Relaxed crystal structures

LaCo2Ga9 (P6/mmm), relaxed in r2SCAN:
{"group": "P6/mmm", "cell": {"a": 7.787, "c": 3.847}, "sites": [["La", "1a", 0, 0, 0], ["Co", "2c", "1/3", "2/3", 0], ["Ga", "3f", 0.5, 0, 0], ["Ga", "6m", 0.2081, 0.4162, 0.5]]}

LaCo2Ga9 (P6/mmm), relaxed in PBEsol:
{"group": "P6/mmm", "cell": {"a": 7.786, "c": 3.794}, "sites": [["La", "1a", 0, 0, 0], ["Co", "2c", "1/3", "2/3", 0], ["Ga", "3f", 0.5, 0, 0], ["Ga", "6m", 0.2068, 0.4136, 0.5]]}

Dy2RhGa3 (Cm), relaxed in r2SCAN:
{"group": "Cm", "cell": {"a": 10.343, "b": 4.267, "c": 7.058, "beta": 131.32}, "sites": [["Dy", "2a", 0, 0, 0], ["Dy", "2a", 0.0955, 0, 0.605], ["Rh", "2a", 0.3878, 0, 0.6075], ["Ga", "2a", 0.3821, 0, 0.2127], ["Ga", "2a", 0.7048, 0, 0.005], ["Ga", "2a", 0.7156, 0, 0.4151]]}

KNi2Ga9 (P6/mmm), relaxed in r2SCAN:
{"group": "P6/mmm", "cell": {"a": 7.876, "c": 3.934}, "sites": [["K", "1a", 0, 0, 0], ["Ni", "2c", "1/3", "2/3", 0], ["Ga", "3f", 0.5, 0, 0], ["Ga", "6m", 0.2088, 0.4176, 0.5]]}

KNi2Ga9 (P-62m), relaxed in r2SCAN:
{"group": "P-62m", "cell": {"a": 7.877, "c": 3.914}, "sites": [["K", "1a", 0, 0, 0], ["Ni", "2c", "1/3", "2/3", 0], ["Ga", "3f", 0.5508, 0, 0], ["Ga", "6k", 0.4215, 0.1947, 0.5]]}
